Relaxed structures from a DFT study of Sn on Si's site at the Lomer edge dislocation in Si (Fd-3m)

They can include metastable forms and reference structures, such as a clean host or a free molecule. Learned potentials proposed many of the starting structures, and made any amorphous part.

The defect in the dipole's cell (Si559Sn, charge +2), relaxed in r2SCAN:
560
Lattice="19.118 -19.3038 -1.9265 19.1181 19.3038 1.9234 0 0 15.3992" pbc="T T T"
Si 19.2 -17.25 -0.001
Si 21.213 -15.867 -0.002
Si 17.392 -15.838 0
Si 15.895 -11.679 -0.002
Si 19.628 -11.738 -0.003
Si 23.461 -11.74 0.003
Si 12.127 -11.554 -0.001
Si 25.437 -10.382 0.007
Si 10.195 -10.287 0
Si 14.053 -10.29 -0.001
Si 17.783 -10.316 -0.002
Si 21.548 -10.345 -0.002
Si 8.269 -6.469 0
Si 12.11 -6.469 -0.001
Si 15.82 -6.304 -0.002
Si 19.527 -6.189 -0.003
Si 23.394 -6.165 -0.002
Si 27.349 -6.03 -0.004
Si 31.276 -6.031 -0.004
Si 10.191 -5.233 0
Si 6.487 -5.017 0.001
Si 13.896 -5.015 -0.001
Si 17.578 -4.808 -0.002
Si 21.395 -4.801 -0.003
Si 25.286 -4.738 -0.001
Si 33.338 -4.74 0
Si 29.312 -4.555 0.024
Si 8.999 -1.239 0.001
Si 11.379 -1.24 0.001
Si 5.412 -0.761 0.001
Si 14.967 -0.76 -0.001
Si 1.544 -0.706 0.001
Si 18.84 -0.706 -0.001
Si 22.718 -0.666 -0.002
Si 35.907 -0.666 -0.002
Si 26.642 -0.523 0.014
Si 31.987 -0.523 0.015
Si 18.846 -18.593 1.923
Si 17.584 -14.482 1.923
Si 21.393 -14.499 1.924
Si 19.532 -13.104 1.923
Si 23.391 -13.139 1.926
Si 15.826 -12.991 1.923
Si 10.191 -9.009 1.924
Si 14.049 -9.006 1.923
Si 17.783 -8.979 1.922
Si 21.55 -8.953 1.922
Si 25.447 -8.933 1.922
Si 29.312 -8.925 1.922
Si 8.259 -7.742 1.926
Si 12.126 -7.742 1.925
Si 15.895 -7.616 1.923
Si 19.628 -7.557 1.922
Si 23.468 -7.567 1.923
Si 27.375 -7.48 1.921
Si 10.189 -3.99 1.925
Si 6.582 -3.717 1.926
Si 13.796 -3.716 1.923
Si 17.379 -3.453 1.922
Si 21.211 -3.431 1.922
Si 25.162 -3.34 1.923
Si 33.464 -3.341 1.924
Si 29.314 -3.109 1.941
Si 8.503 -2.472 1.925
Si 11.877 -2.472 1.925
Si 4.985 -2.092 1.926
Si 15.396 -2.09 1.924
Si 19.197 -2.047 1.924
Si 23.058 -2.017 1.923
Si 35.567 -2.018 1.923
Si 27.056 -1.89 1.925
Si 31.571 -1.891 1.926
Si 7.938 1.899 1.925
Si 12.443 1.898 1.925
Si 3.939 2.024 1.925
Si 16.444 2.023 1.925
Si 20.305 2.052 1.924
Si 24.099 2.105 1.929
Si 34.529 2.107 1.927
Si 27.628 2.482 1.924
Si 31.001 2.482 1.924
Si 10.19 3.114 1.925
Si 6.042 3.346 1.925
Si 14.34 3.344 1.926
Si 18.292 3.435 1.926
Si 22.119 3.464 1.928
Si 25.707 3.724 1.925
Si 32.923 3.725 1.922
Si 29.315 4 1.925
Si 8.255 7.482 1.926
Si 12.13 7.482 1.926
Si 16.043 7.561 1.93
Si 19.878 7.562 1.925
Si 23.61 7.623 1.925
Si 27.378 7.75 1.923
Si 10.193 8.926 1.926
Si 14.066 8.92 1.934
Si 17.956 8.955 1.926
Si 21.723 8.986 1.926
Si 25.455 9.014 1.925
Si 23.679 12.998 1.925
Si 16.113 13.137 1.925
Si 19.976 13.112 1.925
Si 18.111 14.501 1.925
Si 21.925 14.494 1.925
Si 19.199 -17.252 3.848
Si 21.211 -15.87 3.847
Si 17.391 -15.838 3.845
Si 15.896 -11.679 3.847
Si 19.629 -11.738 3.848
Si 23.468 -11.732 3.848
Si 12.127 -11.553 3.849
Si 25.448 -10.367 3.848
Si 10.195 -10.287 3.85
Si 14.053 -10.289 3.849
Si 17.784 -10.316 3.847
Si 21.551 -10.343 3.848
Si 12.11 -6.469 3.849
Si 15.821 -6.304 3.847
Si 19.528 -6.189 3.847
Si 23.396 -6.164 3.847
Si 27.351 -6.034 3.848
Si 31.275 -6.035 3.848
Si 13.896 -5.016 3.849
Si 17.579 -4.808 3.848
Si 21.396 -4.802 3.847
Si 25.289 -4.738 3.847
Si 33.336 -4.74 3.848
Si 29.313 -4.571 3.847
Si 14.968 -0.76 3.848
Si 18.841 -0.706 3.848
Si 22.72 -0.666 3.847
Si 35.905 -0.666 3.847
Si 26.662 -0.541 3.847
Si 31.967 -0.542 3.848
Si 12.837 0.549 3.85
Si 7.542 0.55 3.85
Si 3.602 0.672 3.85
Si 16.782 0.671 3.85
Si 20.662 0.71 3.849
Si 24.532 0.769 3.849
Si 34.098 0.77 3.847
Si 28.124 1.246 3.847
Si 30.505 1.245 3.847
Si 6.168 4.742 3.85
Si 25.608 5.024 3.849
Si 33.018 5.025 3.846
Si 29.313 5.244 3.848
Si 27.393 6.478 3.849
Si 31.236 6.478 3.847
Si 25.451 10.297 3.849
Si 14.058 10.369 3.849
Si 12.13 11.823 3.847
Si 20.306 17.255 3.849
Si 8.269 -6.469 3.85
Si 10.191 -5.233 3.85
Si 6.487 -5.017 3.851
Si 8.999 -1.24 3.85
Si 11.379 -1.24 3.85
Si 5.411 -0.761 3.85
Si 1.542 -0.707 3.85
Si 10.192 4.574 3.851
Si 14.216 4.741 3.851
Si 18.111 4.803 3.852
Si 21.921 4.819 3.85
Si 8.23 6.037 3.851
Si 12.153 6.036 3.851
Si 16.112 6.162 3.854
Si 19.974 6.197 3.851
Si 23.682 6.311 3.85
Si 17.955 10.348 3.85
Si 21.721 10.323 3.85
Si 16.037 11.734 3.85
Si 19.876 11.744 3.85
Si 23.609 11.686 3.85
Si 22.119 15.849 3.85
Si 18.292 15.87 3.85
Si 18.847 -18.593 5.773
Si 17.581 -14.486 5.772
Si 21.392 -14.499 5.77
Si 19.53 -13.106 5.772
Si 23.39 -13.139 5.769
Si 15.826 -12.992 5.772
Si 10.191 -9.009 5.774
Si 14.049 -9.006 5.773
Si 17.782 -8.98 5.772
Si 21.55 -8.953 5.772
Si 25.447 -8.933 5.773
Si 29.312 -8.925 5.774
Si 8.26 -7.742 5.775
Si 12.126 -7.742 5.775
Si 15.895 -7.616 5.773
Si 19.628 -7.557 5.772
Si 23.468 -7.567 5.772
Si 27.375 -7.48 5.775
Si 10.189 -3.989 5.775
Si 6.582 -3.717 5.776
Si 13.796 -3.716 5.773
Si 17.379 -3.453 5.772
Si 21.211 -3.431 5.771
Si 25.162 -3.339 5.771
Si 33.464 -3.341 5.772
Si 29.315 -3.11 5.754
Si 8.503 -2.472 5.775
Si 11.877 -2.472 5.775
Si 4.985 -2.092 5.775
Si 15.397 -2.09 5.774
Si 19.197 -2.047 5.774
Si 23.058 -2.017 5.772
Si 35.568 -2.018 5.772
Si 27.057 -1.89 5.77
Si 31.572 -1.891 5.77
Si 7.938 1.898 5.774
Si 12.443 1.897 5.774
Si 3.939 2.023 5.774
Si 16.444 2.022 5.774
Si 20.307 2.05 5.773
Si 24.1 2.104 5.768
Si 34.528 2.106 5.766
Si 27.628 2.481 5.771
Si 31 2.481 5.771
Si 10.19 3.113 5.774
Si 6.042 3.345 5.774
Si 14.34 3.343 5.775
Si 18.294 3.432 5.775
Si 22.119 3.463 5.773
Si 25.707 3.724 5.773
Si 32.923 3.724 5.77
Si 29.315 4 5.771
Si 8.257 7.486 5.774
Si 12.129 7.485 5.775
Si 16.036 7.57 5.775
Si 19.876 7.563 5.776
Si 23.609 7.624 5.774
Si 27.377 7.751 5.773
Si 10.193 8.93 5.775
Si 14.055 8.936 5.775
Si 17.953 8.957 5.776
Si 21.721 8.986 5.776
Si 25.454 9.014 5.775
Si 23.678 12.998 5.775
Si 16.11 13.137 5.775
Si 19.975 13.112 5.775
Si 18.109 14.5 5.775
Si 21.924 14.493 5.775
Si 19.199 -17.251 7.698
Si 21.212 -15.867 7.697
Si 17.388 -15.841 7.697
Si 15.895 -11.68 7.697
Si 19.627 -11.739 7.696
Si 23.46 -11.741 7.692
Si 12.126 -11.555 7.698
Si 25.437 -10.382 7.688
Si 10.195 -10.288 7.699
Si 14.052 -10.29 7.698
Si 17.782 -10.317 7.696
Si 21.548 -10.345 7.696
Si 8.269 -6.469 7.7
Si 12.11 -6.469 7.699
Si 15.82 -6.304 7.697
Si 19.527 -6.189 7.696
Si 23.394 -6.165 7.697
Si 27.349 -6.029 7.7
Si 31.276 -6.031 7.701
Si 10.191 -5.233 7.7
Si 6.487 -5.017 7.701
Si 13.896 -5.015 7.699
Si 17.578 -4.808 7.697
Si 21.395 -4.801 7.697
Si 25.287 -4.738 7.695
Si 33.338 -4.74 7.696
Si 29.313 -4.555 7.67
Si 8.999 -1.239 7.7
Si 11.379 -1.24 7.7
Si 5.412 -0.761 7.7
Si 14.967 -0.76 7.698
Si 1.543 -0.707 7.7
Si 18.84 -0.706 7.697
Si 22.718 -0.666 7.697
Si 35.907 -0.666 7.697
Si 26.642 -0.523 7.68
Si 31.987 -0.523 7.681
Si 12.837 0.55 7.7
Si 7.543 0.55 7.699
Si 3.602 0.672 7.699
Si 16.781 0.671 7.7
Si 20.66 0.71 7.699
Si 24.522 0.778 7.691
Si 34.108 0.779 7.688
Si 28.123 1.248 7.695
Si 30.506 1.247 7.695
Si 10.192 4.573 7.698
Si 6.168 4.742 7.698
Si 14.216 4.74 7.699
Si 18.111 4.803 7.698
Si 21.925 4.815 7.699
Si 25.608 5.024 7.698
Si 33.018 5.024 7.695
Si 29.313 5.241 7.696
Si 8.23 6.037 7.698
Si 12.153 6.036 7.698
Si 16.112 6.162 7.696
Si 19.976 6.194 7.7
Si 23.682 6.311 7.7
Si 27.393 6.476 7.698
Si 31.236 6.476 7.696
Si 17.955 10.348 7.7
Si 21.721 10.322 7.7
Si 25.452 10.297 7.699
Si 14.057 10.369 7.7
Si 16.036 11.734 7.7
Si 19.876 11.744 7.7
Si 23.609 11.686 7.7
Si 12.13 11.823 7.702
Si 22.119 15.849 7.7
Si 18.292 15.87 7.7
Si 20.306 17.255 7.699
Si 29.315 -2.981 9.488
Si 18.844 -18.592 9.623
Si 17.581 -14.486 9.622
Si 21.393 -14.498 9.622
Si 19.53 -13.106 9.622
Si 23.392 -13.137 9.621
Si 15.826 -12.992 9.622
Si 10.191 -9.009 9.624
Si 14.048 -9.007 9.623
Si 17.78 -8.981 9.621
Si 21.546 -8.954 9.621
Si 25.432 -8.955 9.608
Si 29.312 -8.931 9.624
Si 8.26 -7.743 9.625
Si 12.126 -7.742 9.624
Si 15.893 -7.617 9.622
Si 19.624 -7.557 9.621
Si 23.463 -7.569 9.621
Si 27.35 -7.514 9.604
Si 10.189 -3.989 9.625
Si 6.583 -3.717 9.626
Si 13.796 -3.716 9.623
Si 17.378 -3.452 9.621
Si 21.21 -3.43 9.621
Si 25.166 -3.341 9.619
Si 33.46 -3.343 9.62
Si 8.503 -2.472 9.625
Si 11.877 -2.471 9.625
Si 4.985 -2.091 9.625
Si 15.396 -2.089 9.623
Si 19.197 -2.046 9.623
Si 23.06 -2.018 9.622
Si 35.564 -2.019 9.622
Si 27.045 -1.86 9.596
Si 31.583 -1.861 9.597
Si 7.938 1.899 9.624
Si 12.443 1.898 9.624
Si 3.939 2.023 9.624
Si 16.445 2.022 9.624
Si 20.306 2.051 9.623
Si 24.105 2.099 9.623
Si 34.523 2.101 9.621
Si 27.628 2.48 9.62
Si 31.001 2.481 9.62
Si 10.19 3.114 9.624
Si 6.042 3.346 9.623
Si 14.341 3.344 9.625
Si 18.293 3.434 9.625
Si 22.123 3.46 9.625
Si 25.707 3.724 9.623
Si 32.923 3.724 9.62
Si 29.315 3.998 9.621
Si 8.255 7.482 9.623
Si 12.13 7.481 9.623
Si 16.043 7.561 9.62
Si 19.878 7.562 9.624
Si 23.61 7.622 9.624
Si 27.378 7.749 9.623
Si 10.193 8.926 9.624
Si 14.066 8.92 9.615
Si 17.956 8.955 9.624
Si 21.723 8.985 9.625
Si 25.456 9.013 9.624
Si 23.679 12.999 9.625
Si 16.112 13.137 9.624
Si 19.976 13.112 9.625
Si 18.11 14.5 9.625
Si 21.925 14.494 9.625
Si 19.199 -17.251 11.548
Si 21.212 -15.867 11.547
Si 17.388 -15.841 11.547
Si 15.895 -11.68 11.547
Si 19.628 -11.739 11.546
Si 23.465 -11.736 11.547
Si 12.126 -11.555 11.548
Si 25.443 -10.374 11.547
Si 10.195 -10.288 11.549
Si 14.052 -10.29 11.548
Si 17.783 -10.317 11.546
Si 21.549 -10.344 11.547
Si 8.271 -6.469 11.55
Si 12.109 -6.469 11.549
Si 15.815 -6.305 11.547
Si 19.513 -6.191 11.546
Si 23.363 -6.166 11.547
Si 27.219 -6.133 11.547
Si 31.407 -6.136 11.548
Si 10.191 -5.232 11.55
Si 13.892 -5.015 11.548
Si 17.57 -4.807 11.547
Si 21.375 -4.802 11.547
Si 25.246 -4.745 11.547
Si 33.379 -4.747 11.548
Sn 29.314 -4.561 11.546
Si 8.999 -1.239 11.55
Si 14.968 -0.759 11.548
Si 1.541 -0.706 11.55
Si 18.842 -0.705 11.547
Si 22.723 -0.666 11.547
Si 35.902 -0.667 11.547
Si 26.667 -0.537 11.547
Si 31.961 -0.537 11.548
Si 7.542 0.551 11.549
Si 12.838 0.55 11.549
Si 3.601 0.672 11.549
Si 16.783 0.671 11.55
Si 20.663 0.711 11.549
Si 24.535 0.768 11.548
Si 34.095 0.77 11.546
Si 28.125 1.252 11.547
Si 30.504 1.252 11.547
Si 10.192 4.574 11.549
Si 6.168 4.742 11.548
Si 14.216 4.74 11.549
Si 18.11 4.804 11.549
Si 21.924 4.815 11.549
Si 25.608 5.022 11.548
Si 33.018 5.023 11.546
Si 29.313 5.24 11.547
Si 8.229 6.036 11.549
Si 12.154 6.035 11.549
Si 16.111 6.164 11.549
Si 23.683 6.31 11.55
Si 27.394 6.476 11.548
Si 31.235 6.475 11.547
Si 14.074 10.346 11.535
Si 17.959 10.346 11.549
Si 21.723 10.321 11.55
Si 25.453 10.296 11.548
Si 16.042 11.732 11.548
Si 19.88 11.744 11.549
Si 23.611 11.686 11.55
Si 12.156 11.788 11.531
Si 22.12 15.85 11.549
Si 18.293 15.871 11.549
Si 20.306 17.256 11.548
Si 6.49 -5.017 11.551
Si 11.379 -1.239 11.55
Si 5.411 -0.76 11.55
Si 19.976 6.195 11.55
Si 18.847 -18.593 13.473
Si 17.581 -14.486 13.472
Si 21.394 -14.497 13.472
Si 19.53 -13.106 13.471
Si 23.392 -13.137 13.473
Si 15.826 -12.992 13.472
Si 10.191 -9.009 13.474
Si 14.048 -9.007 13.472
Si 17.78 -8.981 13.472
Si 21.546 -8.954 13.472
Si 25.432 -8.955 13.486
Si 29.311 -8.932 13.471
Si 8.26 -7.742 13.475
Si 12.126 -7.742 13.474
Si 15.893 -7.617 13.473
Si 19.624 -7.558 13.472
Si 23.462 -7.569 13.473
Si 27.35 -7.514 13.491
Si 10.189 -3.989 13.475
Si 6.583 -3.717 13.476
Si 13.796 -3.716 13.473
Si 17.379 -3.452 13.472
Si 21.21 -3.43 13.472
Si 25.166 -3.341 13.474
Si 33.46 -3.343 13.476
Si 8.503 -2.472 13.475
Si 11.877 -2.471 13.475
Si 4.985 -2.091 13.475
Si 15.396 -2.089 13.474
Si 19.197 -2.046 13.474
Si 23.06 -2.017 13.473
Si 35.565 -2.018 13.472
Si 27.045 -1.86 13.498
Si 31.583 -1.861 13.499
Si 7.938 1.899 13.474
Si 12.443 1.898 13.474
Si 3.938 2.023 13.474
Si 16.445 2.022 13.474
Si 20.306 2.051 13.473
Si 24.105 2.099 13.473
Si 34.523 2.101 13.472
Si 27.628 2.48 13.474
Si 31.001 2.481 13.474
Si 10.19 3.114 13.474
Si 6.042 3.346 13.474
Si 14.341 3.344 13.475
Si 18.293 3.434 13.475
Si 22.123 3.46 13.475
Si 25.707 3.724 13.475
Si 32.923 3.724 13.472
Si 29.315 3.998 13.474
Si 8.255 7.482 13.474
Si 12.131 7.481 13.474
Si 16.039 7.566 13.475
Si 19.877 7.562 13.475
Si 23.609 7.623 13.474
Si 27.378 7.749 13.473
Si 10.193 8.923 13.474
Si 14.06 8.928 13.474
Si 17.955 8.956 13.475
Si 21.722 8.985 13.475
Si 25.455 9.013 13.474
Si 23.685 12.998 13.474
Si 16.144 13.135 13.475
Si 19.99 13.111 13.475
Si 18.13 14.5 13.475
Si 21.933 14.494 13.474
Si 29.314 -2.982 13.605
Si 7.543 0.551 15.399
Si 12.837 0.55 15.4
Si 3.602 0.672 15.399
Si 16.781 0.671 15.4
Si 20.66 0.71 15.399
Si 24.522 0.778 15.406
Si 34.108 0.779 15.405
Si 28.123 1.248 15.399
Si 30.506 1.248 15.4
Si 10.192 4.574 15.399
Si 6.168 4.742 15.399
Si 14.216 4.74 15.4
Si 18.11 4.804 15.4
Si 21.924 4.815 15.399
Si 25.608 5.024 15.399
Si 33.018 5.024 15.396
Si 29.313 5.241 15.398
Si 8.229 6.036 15.399
Si 12.154 6.035 15.4
Si 16.111 6.164 15.4
Si 19.976 6.195 15.4
Si 23.682 6.311 15.4
Si 27.393 6.477 15.398
Si 31.236 6.476 15.397
Si 14.073 10.347 15.413
Si 17.959 10.346 15.401
Si 21.723 10.321 15.4
Si 25.453 10.297 15.398
Si 16.042 11.732 15.401
Si 19.88 11.744 15.4
Si 23.61 11.686 15.4
Si 12.155 11.789 15.418
Si 22.12 15.85 15.4
Si 18.293 15.872 15.4
Si 20.307 17.256 15.399
